Relaxed point defects in MgSiO3 (Pbca)

Each is one defect in a periodic cell, named by the atoms that it adds and removes. Nearby atoms may have rearranged, and its site needn't be the most stable one. Unless it was free, the lattice is the bulk crystal's, which may come from another functional.

Mn in place of one Si atom (Mg32MnO96Si31, atomic moments summing to 2.9 μB), loosely relaxed in r2SCAN:
160
Lattice="-5.1742 0 8.8111 5.1742 0 8.8111 0 18.238 0" pbc="T T T"
Mg 0.726 2.268 1.369
O 0.16 12.461 1.403
Si 0.243 14.074 1.39
O 0.559 17.279 1.699
O 0.883 5.525 1.96
O -0.876 14.649 2.455
O -0.553 8.163 2.702
O 1.57 1.136 2.993
O -0.15 3.336 3.009
Si -0.242 4.95 3.02
Si 1.036 8.635 2.972
O 1.023 10.258 2.996
Mg -0.709 11.385 3.042
Si 1.557 17.75 2.971
O 0.965 17.007 4.248
Mg -1.834 6.882 4.293
O 1.616 7.886 4.252
Mg -0.765 16.013 4.301
O 2.396 3.445 4.388
O -0.207 5.676 4.436
O 0.208 12.567 4.375
O -2.386 14.793 4.429
Mg 0.768 2.233 4.527
Mg 1.841 11.372 4.511
O -0.972 1.253 4.637
O -1.615 10.357 4.558
Mg 1.884 15.972 5.742
Si -2.826 4.186 5.789
Si 2.348 4.163 5.809
O -2.745 5.798 5.804
O 2.425 5.778 5.816
Mg 0.711 6.857 5.77
O -1.018 7.989 5.815
Si -1.033 9.611 5.838
Si 0.245 13.293 5.793
O 0.154 14.906 5.805
Mg -3.312 15.976 5.758
O -1.61 17.112 5.805
Si -1.654 0.501 5.874
O -3.262 0.957 6.044
O 2.127 1.041 6.023
O 0.555 10.084 6.108
O 0.883 3.583 6.371
O -3.466 12.706 6.351
O 1.709 12.718 6.352
O -1.71 3.621 6.855
O 3.478 3.609 6.877
O -0.879 12.716 6.853
O -2.032 10.085 7.105
O 3.141 10.083 7.106
Mn 0.952 0.563 7.339
O -0.885 0.956 7.265
Si -4.17 0.491 7.376
Si -0.248 4.168 7.425
O -0.154 5.781 7.413
Mg 3.3 6.864 7.45
O -3.604 7.99 7.402
O 1.567 7.987 7.401
Si -3.62 9.612 7.375
Si 1.553 9.61 7.375
Si -2.344 13.283 7.413
Si 2.833 13.29 7.414
O -2.444 14.894 7.402
O 2.745 14.904 7.4
Mg -0.746 15.973 7.449
O -4.164 17.105 7.406
O 0.99 17.065 7.369
Mg -1.875 6.859 7.45
O -3.581 1.238 8.65
O 1.679 1.297 8.677
Mg -1.842 2.215 8.694
Mg 3.407 2.273 8.683
O -4.205 10.358 8.654
O 0.971 10.356 8.655
Mg -0.747 11.366 8.698
Mg 4.427 11.37 8.699
O -0.206 3.436 8.839
O 5.006 3.473 8.839
O -2.794 5.68 8.789
O 2.388 5.686 8.788
O -2.38 12.56 8.831
O 2.794 12.567 8.833
O -4.98 14.798 8.784
O 0.207 14.794 8.775
Mg -4.421 6.882 8.923
Mg 0.752 6.877 8.921
Mg -3.349 15.993 8.922
Mg 1.843 15.983 8.929
O -0.968 7.887 8.965
O 4.209 7.892 8.965
O -1.626 16.974 8.992
O 3.548 17.014 8.966
O -1.013 1.132 10.235
O 4.166 1.143 10.224
Mg 0.696 2.3 10.215
O -2.734 3.338 10.219
O 2.44 3.343 10.208
Si -2.83 4.951 10.205
Si 2.348 4.957 10.203
Si -1.551 8.634 10.244
Si 3.624 8.637 10.244
O -1.565 10.257 10.217
O 3.611 10.26 10.219
Mg -3.297 11.383 10.169
Mg 1.878 11.385 10.169
O 0.162 12.46 10.211
Si 0.248 14.073 10.195
Si -1.032 17.747 10.249
Si 4.146 17.756 10.243
O -3.14 8.162 10.515
O 2.036 8.164 10.513
O 0.57 17.288 10.492
O 0.882 5.528 10.761
O -3.464 14.646 10.753
O 1.713 14.647 10.752
O -1.706 5.532 11.266
O 3.471 5.526 11.267
O -0.875 14.646 11.257
O -0.55 8.165 11.511
O -2.026 17.279 11.526
O 3.153 17.285 11.515
O 1.584 1.14 11.795
O -0.152 3.35 11.824
Si -0.243 4.963 11.828
Si 1.037 8.638 11.78
O 1.023 10.261 11.803
O -2.425 12.46 11.803
O 2.748 12.461 11.806
Si -2.339 14.072 11.813
Si 2.834 14.074 11.821
Si 1.559 17.754 11.772
Mg -1.863 2.258 11.866
Mg 3.316 2.258 11.868
Mg -0.709 11.383 11.851
O 0.969 16.99 13.036
Mg -1.843 6.872 13.111
O 1.622 7.896 13.06
Mg -0.748 15.991 13.096
O 2.393 3.457 13.184
O -0.204 5.691 13.242
O 0.206 12.564 13.185
O -2.378 14.792 13.232
O -0.9 1.211 13.335
Mg 0.779 2.244 13.336
Mg 1.841 11.37 13.321
O -1.617 10.359 13.369
Si -1.509 0.491 14.62
Mg 0.713 6.872 14.576
O -1.024 7.989 14.623
Si -1.035 9.611 14.648
Si 0.245 13.285 14.604
O 0.156 14.897 14.617
O -1.554 17.103 14.618
O 0.554 10.081 14.918
O 0.883 3.616 15.157
O -0.879 12.713 15.666
O -0.575 0.969 15.93
Si -0.227 4.19 16.227
O -0.152 5.801 16.213
Mg -0.716 15.982 16.256

Mn in place of one Si atom (Mg32MnO96Si31, charge +2, atomic moments summing to 1 μB), loosely relaxed in r2SCAN:
160
Lattice="-5.1742 0 8.8111 5.1742 0 8.8111 0 18.238 0" pbc="T T T"
Mg 0.712 2.257 1.367
O 0.15 12.437 1.416
Si 0.243 14.053 1.387
O 0.556 17.268 1.703
O 0.865 5.521 1.939
O -0.88 14.64 2.443
O -0.57 8.153 2.7
Mg -0.766 11.28 2.948
O 1.561 1.132 2.998
O -0.16 3.335 2.999
Si -0.253 4.947 3.008
Si 1.02 8.61 2.971
O 0.998 10.243 3.008
Si 1.553 17.751 2.975
Mg -0.831 16.124 4.177
O 0.952 17 4.249
Mg -1.842 6.867 4.297
O 1.612 7.883 4.256
O 0.174 12.583 4.339
O 2.386 3.434 4.385
O -0.201 5.675 4.425
O -2.352 14.792 4.43
Mg 0.743 2.243 4.512
Mg 1.88 11.252 4.52
O -0.973 1.22 4.556
O -1.582 10.392 4.573
Si -1.555 0.489 5.845
Si -2.833 4.163 5.802
Si 2.338 4.162 5.802
O -2.74 5.775 5.812
O 2.431 5.774 5.808
Mg 0.713 6.851 5.771
O -1.012 7.991 5.807
Si -1.014 9.608 5.844
Mn 0.246 13.282 5.814
O 0.148 14.932 5.795
Mg -3.297 15.981 5.774
Mg 1.916 16.046 5.756
O -1.56 17.096 5.82
O -3.14 0.955 6.113
O 2.036 0.95 6.111
O 0.583 10.094 6.09
O 0.869 3.589 6.347
O 1.79 12.663 6.313
O -3.461 12.72 6.365
O -1.718 3.59 6.873
O 3.457 3.588 6.87
O -0.895 12.661 6.931
O -0.554 0.955 7.109
O -2.01 10.079 7.116
O 3.158 10.08 7.101
Si -4.14 0.487 7.38
Si 1.033 0.485 7.373
Si -0.249 4.165 7.414
O -0.157 5.777 7.407
Mg 3.299 6.845 7.439
Mg -1.872 6.856 7.449
O -3.598 7.978 7.406
O 1.568 7.983 7.396
Si -3.602 9.598 7.383
Si 1.569 9.601 7.373
Si 2.887 13.301 7.437
O -2.419 14.907 7.423
O 2.734 14.899 7.388
O -4.151 17.099 7.409
O 1.015 17.092 7.396
Si -2.397 13.302 7.463
Mg -0.749 16.046 7.519
O 0.972 10.352 8.644
O -3.559 1.232 8.662
O 1.614 1.222 8.66
Mg -1.841 2.242 8.708
Mg 3.334 2.242 8.698
O -4.19 10.348 8.661
Mg -0.765 11.306 8.741
Mg 4.424 11.321 8.678
O -0.193 3.432 8.831
O 4.979 3.434 8.829
O -2.781 5.675 8.793
O 2.385 5.672 8.786
O 2.798 12.554 8.831
O -4.969 14.767 8.772
O 0.197 14.793 8.783
Mg -4.426 6.863 8.915
Mg 0.747 6.876 8.922
O -2.385 12.554 8.862
Mg 1.833 15.997 8.931
O -0.976 7.887 8.971
O 4.2 7.865 8.958
Mg -3.366 16.02 8.956
O -1.645 17.019 8.996
O 3.56 16.991 8.959
O -1.023 1.14 10.234
O 4.154 1.132 10.211
Mg 0.712 2.255 10.182
O -2.745 3.337 10.219
O 2.43 3.334 10.213
Si -2.838 4.948 10.212
Si 2.335 4.946 10.205
Si 3.604 8.601 10.235
O -1.579 10.244 10.248
O 3.589 10.228 10.192
Mg -3.311 11.354 10.195
Mg 1.86 11.367 10.162
O 0.149 12.448 10.213
Si 0.236 14.062 10.205
Si 4.145 17.752 10.23
Si -1.562 8.617 10.259
Si -1.04 17.76 10.269
O -3.153 8.15 10.519
O 2.019 8.135 10.508
O 0.55 17.275 10.517
O 0.865 5.52 10.747
O -3.47 14.628 10.759
O 1.701 14.633 10.768
O -1.722 5.522 11.282
O 3.452 5.521 11.273
O -0.887 14.629 11.273
O -0.559 8.144 11.52
O -2.03 17.277 11.539
O 3.15 17.274 11.509
O 1.568 1.133 11.807
Mg 3.299 2.255 11.848
O -0.156 3.339 11.813
Si -0.249 4.949 11.82
Si 1.028 8.619 11.778
O 1.03 10.245 11.796
O 2.761 12.444 11.81
Si -2.352 14.066 11.834
Si 2.835 14.058 11.818
Si 1.554 17.752 11.78
Mg -1.875 2.259 11.853
Mg -0.705 11.375 11.857
O -2.462 12.447 11.855
Mg -1.837 6.872 13.11
O 1.62 7.889 13.064
Mg -0.742 15.996 13.093
O 0.989 16.992 13.06
O 2.395 3.435 13.196
O -0.193 5.678 13.237
O 0.222 12.559 13.184
O -2.403 14.801 13.248
Mg 0.75 2.246 13.325
Mg 1.832 11.337 13.323
O -0.968 1.238 13.371
O -1.577 10.323 13.362
Mg 0.718 6.853 14.584
O -1.01 7.97 14.635
Si 0.256 13.291 14.593
O 0.164 14.9 14.613
O -1.545 17.107 14.622
Si -1.544 0.494 14.653
Si -1.006 9.588 14.654
O 0.578 10.075 14.923
O 0.871 3.587 15.153
O -0.856 12.71 15.668
O -0.551 0.963 15.921
Si -0.246 4.16 16.221
O -0.153 5.771 16.214
Mg -0.702 15.984 16.251
